Relaxed crystal structures

Cs2AlCl5 (C2/m), relaxed in r2SCAN+rVV10:
{"group": "C2/m", "cell": {"a": 6.014, "b": 27.756, "c": 6, "beta": 93.27}, "sites": [["Cs", "8j", 0.2656, 0.0726, 0.7276], ["Al", "4g", 0, 0.1854, 0], ["Cl", "4i", 0.2455, 0, 0.2421], ["Cl", "8j", 0.2203, 0.136, 0.2048], ["Cl", "8j", 0.2062, 0.2144, 0.761]]}

Cs3HgCl5 (P2221), relaxed in r2SCAN+rVV10:
{"group": "P222_1", "cell": {"a": 17.174, "b": 5.821, "c": 5.893}, "sites": [["Cs", "4e", 0.2638, 0.2567, 0.2539], ["Cs", "2d", 0.5, 0.2503, 0.25], ["Hg", "2a", 0.064, 0, 0], ["Cl", "2c", 0, 0.2908, 0.25], ["Cl", "4e", 0.1538, 0.7612, 0.2466], ["Cl", "4e", 0.382, 0.7518, 0.2492]]}

Cs3AlCl6 (C2/m), relaxed in r2SCAN+rVV10:
{"group": "C2/m", "cell": {"a": 11.369, "b": 8.58, "c": 14.084, "beta": 93.94}, "sites": [["Cs", "4e", 0.25, 0.25, 0], ["Cs", "8j", 0.0193, 0.2494, 0.2116], ["Al", "4i", 0.775, 0, 0.3699], ["Cl", "2a", 0, 0, 0], ["Cl", "2b", 0, 0.5, 0], ["Cl", "4i", 0.2655, 0, 0.1905], ["Cl", "4i", 0.7708, 0, 0.2097], ["Cl", "4i", 0.5936, 0, 0.3986], ["Cl", "8j", 0.8644, 0.2067, 0.4126]]}

Cs3Ag2Cl5 (P-4m2), relaxed in r2SCAN+rVV10:
{"group": "P-4m2", "cell": {"a": 4.112, "c": 18.174}, "sites": [["Cs", "2e", 0, 0, 0.2761], ["Cs", "1d", 0, 0, 0.5], ["Ag", "2g", 0, 0.5, 0.0852], ["Cl", "1a", 0, 0, 0], ["Cl", "2f", 0.5, 0.5, 0.1709], ["Cl", "2f", 0.5, 0.5, 0.3882]]}

Cs3Na2Cl5 (P-4m2), relaxed in r2SCAN+rVV10:
{"group": "P-4m2", "cell": {"a": 4.111, "c": 18.861}, "sites": [["Cs", "1a", 0, 0, 0], ["Cs", "2e", 0, 0, 0.2159], ["Na", "2g", 0, 0.5, 0.4121], ["Cl", "1d", 0, 0, 0.5], ["Cl", "2f", 0.5, 0.5, 0.1079], ["Cl", "2f", 0.5, 0.5, 0.3215]]}

CsLiCl2 (P-4m2), relaxed in r2SCAN+rVV10:
{"group": "P-4m2", "cell": {"a": 4.041, "c": 26.42}, "sites": [["Cs", "2f", 0.5, 0.5, 0.2664], ["Cs", "2f", 0.5, 0.5, 0.4221], ["Li", "2g", 0, 0.5, 0.047], ["Li", "2g", 0, 0.5, 0.8601], ["Cl", "1a", 0, 0, 0], ["Cl", "2f", 0.5, 0.5, 0.0938], ["Cl", "2e", 0, 0, 0.1901], ["Cl", "2e", 0, 0, 0.3443], ["Cl", "1d", 0, 0, 0.5]]}

Cs7Sn2Cl11 (Pmm2), relaxed in r2SCAN+rVV10:
{"group": "Pmm2", "cell": {"a": 37.801, "b": 4.145, "c": 4.132}, "sites": [["Cs", "2f", 0.1783, 0.5, 0.5397], ["Cs", "2f", 0.2854, 0.5, 0.5398], ["Cs", "2f", 0.3927, 0.5, 0.54], ["Cs", "1d", 0.5, 0.5, 0.5401], ["Sn", "2e", 0.0609, 0, 0.1065], ["Cl", "1a", 0, 0, 0.5148], ["Cl", "2f", 0.0762, 0.5, 0.5125], ["Cl", "2e", 0.1299, 0, 0.0396], ["Cl", "2e", 0.2318, 0, 0.0397], ["Cl", "2e", 0.3391, 0, 0.0399], ["Cl", "2e", 0.4464, 0, 0.04]]}
